Relaxed structures: Cd0.25Mg0.75S0.0625Se0.9375/Cd0.5Mg0.5Se on InP(001)

Each layer is strained to the substrate's lattice, and an alloy is one quasirandom cell.

A superlattice of the two layers (Cd18Mg30S2Se46), relaxed in r2SCAN:
96
Lattice="8.3226 0 0 0 8.3226 0 0 0 36.8257" pbc="T T T"
Mg 4.166 4.169 0.76
Cd 8.312 4.175 0.799
Mg 4.234 8.313 0.832
Cd 8.268 8.31 0.847
S 6.18 0 2.342
Se 2.146 4.167 2.324
Se 6.17 4.159 2.34
Se 2.143 8.317 2.327
Mg 6.218 6.302 3.747
Mg 6.218 2.019 3.755
Mg 2.098 2.083 3.808
Mg 2.101 6.239 3.816
Se 8.305 2.129 5.244
Se 8.3 6.187 5.233
Se 4.173 2.074 5.309
Se 4.182 6.252 5.302
Mg 4.183 4.166 6.79
Mg 8.307 4.164 6.81
Mg 4.171 8.32 6.799
Cd 8.311 8.314 6.806
Se 2.091 4.225 8.279
Se 6.236 4.163 8.327
Se 2.141 8.267 8.332
Se 6.178 8.321 8.375
Mg 6.223 2.093 9.835
Mg 6.205 6.229 9.847
Cd 2.127 2.096 9.861
Mg 2.103 6.236 9.876
Se 8.271 2.071 11.347
Se 8.307 6.257 11.3
Se 4.166 6.253 11.404
Se 4.242 2.07 11.451
Mg 4.167 4.173 12.893
Cd 8.311 4.179 12.927
Mg 4.23 8.31 12.952
Cd 8.266 8.31 12.97
Se 2.141 0.001 14.449
Se 2.144 4.16 14.45
Se 6.17 4.168 14.468
S 6.177 8.317 14.462
Mg 6.214 2.016 15.871
Mg 2.097 2.08 15.942
Mg 2.101 6.242 15.934
Mg 6.214 6.307 15.879
Se 4.179 2.072 17.436
Se 8.295 2.118 17.363
Se 8.303 6.192 17.353
Se 4.173 6.255 17.431
Mg 4.167 0 18.933
Mg 4.181 4.166 18.917
Mg 8.298 4.159 18.915
Cd 8.302 8.31 18.938
Se 2.078 4.158 20.374
Se 6.241 4.225 20.436
Se 2.132 8.319 20.463
Se 6.175 8.275 20.509
Cd 2.092 2.103 22.043
Cd 6.221 2.112 22.026
Mg 6.234 6.228 22.032
Cd 2.106 6.211 22.051
Se 8.314 2.09 23.63
Se 4.232 6.168 23.62
Se 8.269 6.238 23.567
Se 4.16 2.133 23.682
Mg 4.17 4.17 25.212
Cd 8.293 4.185 25.234
Cd 4.184 8.292 25.195
Cd 8.307 8.305 25.21
Se 2.135 4.229 26.748
Se 6.169 4.163 26.806
Se 2.086 8.268 26.804
Se 6.242 8.317 26.861
Cd 2.104 2.106 28.326
Mg 6.233 2.096 28.313
Mg 2.093 6.229 28.336
Mg 6.224 6.223 28.326
Se 4.16 6.236 29.848
Se 8.318 6.163 29.797
Se 4.231 2.089 29.907
Se 8.267 2.142 29.856
Mg 4.175 4.18 31.382
Mg 8.312 4.172 31.407
Mg 4.174 8.307 31.353
Cd 8.296 8.295 31.369
Se 2.093 4.163 32.867
Se 6.234 4.235 32.905
Se 2.137 8.313 32.882
Se 6.171 8.261 32.942
Cd 2.113 2.075 34.492
Cd 6.208 2.098 34.461
Cd 2.126 6.239 34.515
Mg 6.218 6.239 34.495
Se 8.311 2.066 36.048
Se 8.271 6.259 36.008
Se 4.237 6.258 36.115
Se 4.172 2.06 36.151
